Relaxed crystal structures

Li2Ca6Zn (Fmmm), relaxed in r2SCAN:
{"group": "Fmmm", "cell": {"a": 5.483, "b": 13.379, "c": 16.443}, "sites": [["Li", "8i", 0, 0, 0.3282], ["Ca", "8h", 0, 0.3638, 0], ["Ca", "16m", 0, 0.1445, 0.1599], ["Zn", "4a", 0, 0, 0]]}

Sc6ZnTe2 (P-62m), relaxed in LDA:
{"group": "P-62m", "cell": {"a": 7.613, "c": 3.717}, "sites": [["Sc", "3f", 0.3979, 0, 0], ["Sc", "3g", 0.7509, 0, 0.5], ["Zn", "1a", 0, 0, 0], ["Te", "2d", "1/3", "2/3", 0.5]]}

Ba6Ag2Zn (Fmmm), relaxed in r2SCAN:
{"group": "Fmmm", "cell": {"a": 5.851, "b": 15.311, "c": 17.591}, "sites": [["Ba", "8h", 0, 0.3742, 0], ["Ba", "16m", 0, 0.1259, 0.1663], ["Ag", "8i", 0, 0, 0.3353], ["Zn", "4a", 0, 0, 0]]}

Li2Ba6Zn (Fmmm), relaxed in LDA:
{"group": "Fmmm", "cell": {"a": 5.799, "b": 14.326, "c": 17.506}, "sites": [["Ba", "8h", 0, 0.3716, 0], ["Ba", "16m", 0, 0.1388, 0.1566], ["Li", "8i", 0, 0, 0.3238], ["Zn", "4a", 0, 0, 0]]}

Ba6Cd2Zn (Fmmm), relaxed in r2SCAN:
{"group": "Fmmm", "cell": {"a": 6.003, "b": 15.384, "c": 17.992}, "sites": [["Ba", "8h", 0, 0.3748, 0], ["Ba", "16m", 0, 0.1292, 0.1632], ["Cd", "8i", 0, 0, 0.3303], ["Zn", "4a", 0, 0, 0]]}

Ag6ZnIn2 (P42/mnm), relaxed in r2SCAN:
{"group": "P4_2/mnm", "cell": {"a": 8.765, "c": 4.208}, "sites": [["Ag", "4f", 0.3426, 0.3426, 0], ["Ag", "8i", 0.0034, 0.3318, 0], ["Zn", "2a", 0, 0, 0], ["In", "4g", 0.3277, 0.6723, 0]]}

Ag6ZnIn2 (Cmcm), relaxed in r2SCAN:
{"group": "Cmcm", "cell": {"a": 8.773, "b": 15.57, "c": 4.755}, "sites": [["Zn", "4c", 0, 0.103, 0.25], ["In", "4c", 0, 0.4387, 0.25], ["In", "4c", 0, 0.7802, 0.25], ["Ag", "8g", 0.3226, 0.111, 0.25], ["Ag", "8g", 0.3387, 0.4455, 0.25], ["Ag", "8g", 0.3337, 0.7747, 0.25]]}

Li6ZnGe2 (C2/m), relaxed in r2SCAN:
{"group": "C2/m", "cell": {"a": 8.621, "b": 4.488, "c": 7.772, "beta": 95.49}, "sites": [["Li", "4i", 0.1748, 0, 0.5954], ["Li", "4i", 0.2976, 0, 0.9335], ["Li", "4i", 0.4815, 0, 0.2791], ["Zn", "2a", 0, 0, 0], ["Ge", "4i", 0.1665, 0, 0.2585]]}

Li6ZnGe2 (P3m1), relaxed in r2SCAN:
{"group": "P3m1", "cell": {"a": 4.393, "c": 7.865}, "sites": [["Ge", "1a", 0, 0, 0], ["Li", "1a", 0, 0, 0.3393], ["Li", "1a", 0, 0, 0.6533], ["Zn", "1b", "1/3", "2/3", 0.1444], ["Ge", "1b", "1/3", "2/3", 0.4738], ["Li", "1b", "1/3", "2/3", 0.8123], ["Li", "1c", "2/3", "1/3", 0.2755], ["Li", "1c", "2/3", "1/3", 0.5772], ["Li", "1c", "2/3", "1/3", 0.9526]]}
